Relaxed structures: Ta4AlSi

In Ta4AlSi, every Si atom was replaced by Ga or Ge. Each began in the structure of Ta4AlSi, and the atoms and the lattice relaxed within its symmetry.

Ta4AlSi (I422), relaxed in LDA (GPAW):
{"group": "I422", "cell": {"a": 6.172, "c": 5.026}, "sites": [["Al", "2a", 0, 0, 0], ["Si", "2b", 0, 0, 0.5], ["Ta", "8j", 0.1595, 0.3405, 0.75]]}

Ta4AlSi (I422), relaxed in vdW-DF2 (VASP):
{"group": "I422", "cell": {"a": 6.366, "c": 5.176}, "sites": [["Al", "2a", 0, 0, 0], ["Si", "2b", 0, 0, 0.5], ["Ta", "8j", 0.1603, 0.3397, 0.75]]}

Ta4AlSi (I422), relaxed in rSCAN (VASP):
{"group": "I422", "cell": {"a": 6.253, "c": 5.07}, "sites": [["Al", "2a", 0, 0, 0], ["Si", "2b", 0, 0, 0.5], ["Ta", "8j", 0.1604, 0.3396, 0.75]]}

Ta4AlSi (I422), relaxed in rev-vdW-DF2 (CP2K):
{"group": "I422", "cell": {"a": 6.253, "c": 5.081}, "sites": [["Al", "2a", 0, 0, 0], ["Si", "2b", 0, 0, 0.5], ["Ta", "8j", 0.1597, 0.3403, 0.75]]}

Ta4AlGa (I422), relaxed in PBEsol (our DFT code):
{"group": "I422", "cell": {"a": 6.274, "c": 5.074}, "sites": [["Al", "2a", 0, 0, 0], ["Ga", "2b", 0, 0, 0.5], ["Ta", "8j", 0.1562, 0.3438, 0.75]]}

Ta4AlGa (I422), relaxed in rev-vdW-DF2 (CP2K):
{"group": "I422", "cell": {"a": 6.315, "c": 5.103}, "sites": [["Al", "2a", 0, 0, 0], ["Ga", "2b", 0, 0, 0.5], ["Ta", "8j", 0.156, 0.344, 0.75]]}

Ta4AlGe (I422), relaxed in vdW-DF2 (VASP):
{"group": "I422", "cell": {"a": 6.409, "c": 5.243}, "sites": [["Al", "2a", 0, 0, 0], ["Ge", "2b", 0, 0, 0.5], ["Ta", "8j", 0.1582, 0.3418, 0.75]]}

Ta4AlGe (I422), relaxed in rSCAN (VASP):
{"group": "I422", "cell": {"a": 6.284, "c": 5.124}, "sites": [["Al", "2a", 0, 0, 0], ["Ge", "2b", 0, 0, 0.5], ["Ta", "8j", 0.1587, 0.3413, 0.75]]}

Ta4AlGe (I422), relaxed in rev-vdW-DF2 (CP2K):
{"group": "I422", "cell": {"a": 6.292, "c": 5.138}, "sites": [["Al", "2a", 0, 0, 0], ["Ge", "2b", 0, 0, 0.5], ["Ta", "8j", 0.1579, 0.3421, 0.75]]}
